Relaxed crystal structures

RaBiO2Br (Cmcm), relaxed in r2SCAN+rVV10:
{"group": "Cmcm", "cell": {"a": 6.08, "b": 13.595, "c": 5.802}, "sites": [["Ra", "4c", 0, 0.116, 0.25], ["Bi", "4c", 0, 0.4286, 0.25], ["O", "8e", 0.2796, 0, 0], ["Br", "4c", 0, 0.7505, 0.25]]}

PbBiO2Br (Cmcm), relaxed in r2SCAN+rVV10:
{"group": "Cmcm", "cell": {"a": 5.686, "b": 12.714, "c": 5.627}, "sites": [["Pb", "4c", 0, 0.1027, 0.25], ["Bi", "4c", 0, 0.414, 0.25], ["O", "8e", 0.264, 0, 0], ["Br", "4c", 0, 0.754, 0.25]]}

BiCdO2Br (Cmcm), relaxed in r2SCAN+rVV10:
{"group": "Cmcm", "cell": {"a": 5.653, "b": 12.158, "c": 5.5}, "sites": [["Cd", "4c", 0, 0.0809, 0.25], ["Bi", "4c", 0, 0.408, 0.25], ["O", "8e", 0.264, 0, 0], ["Br", "4c", 0, 0.7599, 0.25]]}

RaAgO2Br (Cmcm), relaxed in r2SCAN+rVV10:
{"group": "Cmcm", "cell": {"a": 6.036, "b": 13.557, "c": 5.854}, "sites": [["Ra", "4c", 0, 0.1258, 0.25], ["Ag", "4c", 0, 0.4926, 0.25], ["O", "8e", 0.2747, 0, 0], ["Br", "4c", 0, 0.7478, 0.25]]}

TlRaO2Br (P4mm), relaxed in r2SCAN+rVV10:
{"group": "P4mm", "cell": {"a": 4.324, "c": 6.643}, "sites": [["Ra", "1a", 0, 0, 0], ["Tl", "1b", 0.5, 0.5, 0.325], ["O", "2c", 0.5, 0, 0.2365], ["Br", "1b", 0.5, 0.5, 0.747]]}

TlRaO2Br (Cmcm), relaxed in r2SCAN+rVV10:
{"group": "Cmcm", "cell": {"a": 6.378, "b": 12.387, "c": 6.296}, "sites": [["Ra", "4c", 0, 0.1224, 0.25], ["Tl", "4c", 0, 0.4874, 0.25], ["O", "8e", 0.2648, 0, 0], ["Br", "4c", 0, 0.7459, 0.25]]}

BiPdO2Br (Cmcm), relaxed in r2SCAN+rVV10:
{"group": "Cmcm", "cell": {"a": 5.574, "b": 11.931, "c": 5.475}, "sites": [["Bi", "4c", 0, 0.1113, 0.25], ["Pd", "4c", 0, 0.4726, 0.25], ["O", "8e", 0.2367, 0, 0], ["Br", "4c", 0, 0.7533, 0.25]]}

BiPdO2Br (P4mm), no spin, relaxed in r2SCAN+rVV10:
{"group": "P4mm", "cell": {"a": 3.942, "c": 6.433}, "sites": [["Bi", "1a", 0, 0, 0], ["Pd", "1b", 0.5, 0.5, 0.2683], ["O", "2c", 0.5, 0, 0.1914], ["Br", "1b", 0.5, 0.5, 0.7401]]}

PbBiO2Br (P4/mmm), relaxed in r2SCAN+rVV10:
{"group": "P4/mmm", "cell": {"a": 3.961, "c": 12.876}, "sites": [["Pb", "2h", 0.5, 0.5, 0.1506], ["Bi", "2g", 0, 0, 0.3402], ["O", "4i", 0, 0.5, 0.2581], ["Br", "1a", 0, 0, 0], ["Br", "1d", 0.5, 0.5, 0.5]]}

BiSnO2Br (P4/mmm), relaxed in r2SCAN+rVV10:
{"group": "P4/mmm", "cell": {"a": 3.929, "c": 12.637}, "sites": [["Sn", "2h", 0.5, 0.5, 0.1482], ["Bi", "2g", 0, 0, 0.3367], ["O", "4i", 0, 0.5, 0.2519], ["Br", "1a", 0, 0, 0], ["Br", "1d", 0.5, 0.5, 0.5]]}

PbBiO2Br (P4/mmm), relaxed in r2SCAN+rVV10:
{"group": "P4/mmm", "cell": {"a": 3.961, "c": 25.733}, "sites": [["Pb", "2h", 0.5, 0.5, 0.0753], ["Pb", "2g", 0, 0, 0.3252], ["Bi", "2g", 0, 0, 0.1702], ["Bi", "2h", 0.5, 0.5, 0.42], ["O", "4i", 0, 0.5, 0.1291], ["O", "4i", 0, 0.5, 0.379], ["Br", "1a", 0, 0, 0], ["Br", "2h", 0.5, 0.5, 0.2499], ["Br", "1b", 0, 0, 0.5]]}

PbBiO2Br (P4/nmm), relaxed in r2SCAN+rVV10:
{"group": "P4/nmm", "origin": 1, "cell": {"a": 3.962, "c": 26.188}, "sites": [["O", "2a", 0, 0, 0], ["Pb", "2c", 0, 0.5, 0.0455], ["Br", "2c", 0, 0.5, 0.8583], ["Bi", "2c", 0, 0.5, 0.2041], ["O", "4f", 0, 0, 0.2497], ["Pb", "2c", 0, 0.5, 0.7036], ["Br", "2c", 0, 0.5, 0.393], ["Bi", "2c", 0, 0.5, 0.5462], ["O", "2b", 0, 0, 0.5]]}
